Relaxed structures from a DFT study of the etch step (*Ge)2(*GeF)SiF → the surface without it + SiF2(g) (SiF2 leaving, with its neighbour's F; Ge in place of three of the site's Si neighbours) on Si(100)-(2×1), with one F on each dimer atom

They can include metastable forms and reference structures, such as a clean host or a free molecule. Learned potentials proposed many of the starting structures, and made any amorphous part.

A slab (F6Ge3H16Si52), relaxed in r2SCAN+rVV10 with the first 32 atoms held:
77
Lattice="10.8715 0 0 0 10.8715 0 0 0 25" pbc="T T F"
H 0.806 0.806 6.004
H 6.24 0.804 6
H 1.912 1.912 6.004
H 7.35 1.914 6
H 3.523 3.523 6.004
H 8.957 3.522 6
H 4.63 4.63 6.004
H 10.068 4.632 6
H 0.804 6.24 6
H 6.241 6.241 6.004
H 1.914 7.35 6
H 7.348 7.348 6.004
H 3.522 8.957 6
H 8.959 8.959 6.004
H 4.632 10.068 6
H 10.066 10.066 6.004
Si 0 0 6.927
Si 5.436 0 6.927
Si 2.718 2.718 6.927
Si 8.154 2.718 6.927
Si 0 5.436 6.927
Si 5.436 5.436 6.927
Si 2.718 8.154 6.927
Si 8.154 8.154 6.927
Si 4.077 1.359 8.286
Si 9.513 1.359 8.286
Si 1.359 4.077 8.286
Si 6.795 4.077 8.286
Si 4.077 6.795 8.286
Si 9.513 6.795 8.286
Si 1.359 9.513 8.286
Si 6.795 9.513 8.286
Si 8.137 0.017 9.64
Si 5.475 2.679 9.629
Si 10.859 2.74 9.648
Si 2.695 5.458 9.643
Si 5.414 8.166 9.648
Si 10.869 8.157 9.63
Si 8.171 5.418 9.654
Si 2.735 10.854 9.654
Si 4.097 4.056 10.89
Si 9.501 9.524 10.949
Si 1.373 1.38 10.951
Si 1.329 6.825 11.033
Si 6.774 6.781 10.951
Si 6.81 1.344 11.07
Si 9.527 4.08 11.079
Si 4.073 9.498 11.08
Si 0 0.025 12.267
Si 2.769 2.747 12.268
Si 5.407 5.384 12.268
Si 8.128 8.154 12.266
Si 8.163 2.719 12.459
Si 0.006 5.486 12.456
Si 2.668 8.148 12.456
Si 5.435 10.862 12.459
Si 9.621 1.368 13.745
Si 4.1 1.456 13.741
Si 6.698 4.054 13.741
Si 9.432 6.859 13.74
Si 6.786 9.404 13.745
Si 1.295 9.594 13.74
Ge 1.642 4.258 13.762
Ge 3.896 6.512 13.761
Si 2.275 0.54 14.902
Si 7.614 5.879 14.902
Si 10.349 8.677 14.936
Si 8.636 10.39 14.93
Si 0.636 2.324 14.953
Si 5.83 7.518 14.953
Ge 4.765 3.389 15.102
F 2.657 0.147 16.413
F 8.009 5.497 16.413
F 10.73 8.296 16.446
F 8.239 10.786 16.433
F 0.21 2.633 16.465
F 5.522 7.943 16.465

A slab (F6Ge3H16Si52), relaxed in r2SCAN+rVV10 with the first 32 atoms held:
77
Lattice="10.8715 0 0 0 10.8715 0 0 0 25" pbc="T T F"
H 0.806 0.806 6.004
H 6.24 0.804 6
H 1.912 1.912 6.004
H 7.35 1.914 6
H 3.523 3.523 6.004
H 8.957 3.522 6
H 4.63 4.63 6.004
H 10.068 4.632 6
H 0.804 6.24 6
H 6.241 6.241 6.004
H 1.914 7.35 6
H 7.348 7.348 6.004
H 3.522 8.957 6
H 8.959 8.959 6.004
H 4.632 10.068 6
H 10.066 10.066 6.004
Si 0 0 6.927
Si 5.436 0 6.927
Si 2.718 2.718 6.927
Si 8.154 2.718 6.927
Si 0 5.436 6.927
Si 5.436 5.436 6.927
Si 2.718 8.154 6.927
Si 8.154 8.154 6.927
Si 4.077 1.359 8.286
Si 9.513 1.359 8.286
Si 1.359 4.077 8.286
Si 6.795 4.077 8.286
Si 4.077 6.795 8.286
Si 9.513 6.795 8.286
Si 1.359 9.513 8.286
Si 6.795 9.513 8.286
Si 8.152 0.001 9.634
Si 5.461 2.693 9.643
Si 8.169 5.413 9.647
Si 2.681 5.473 9.628
Si 0.014 8.14 9.635
Si 2.74 10.857 9.647
Si 10.853 2.736 9.656
Si 5.418 8.172 9.656
Si 1.38 1.369 10.948
Si 4.06 4.094 10.887
Si 6.785 6.774 10.948
Si 9.522 9.503 10.947
Si 6.822 1.332 11.046
Si 9.497 4.072 11.083
Si 1.342 6.811 11.058
Si 4.082 9.529 11.083
Si 0.019 0.004 12.266
Si 2.765 2.747 12.262
Si 5.408 5.388 12.261
Si 8.15 8.135 12.266
Si 10.857 5.45 12.446
Si 2.704 8.168 12.446
Si 5.469 0.019 12.477
Si 8.135 2.684 12.477
Si 9.588 1.292 13.749
Si 4.24 1.639 13.712
Si 6.514 3.912 13.712
Si 9.402 6.786 13.738
Si 6.862 9.437 13.748
Si 1.368 9.624 13.738
Ge 1.453 4.099 13.785
Ge 4.054 6.7 13.783
Si 2.377 0.631 14.919
Si 0.546 2.216 14.927
Si 7.522 5.776 14.919
Si 5.937 7.607 14.926
Si 10.392 8.633 14.929
Si 8.681 10.344 14.94
Ge 3.451 4.702 15.151
F 2.728 0.192 16.42
F 0.173 2.574 16.447
F 7.961 5.426 16.42
F 5.578 7.98 16.446
F 10.795 8.231 16.429
F 8.301 10.724 16.452
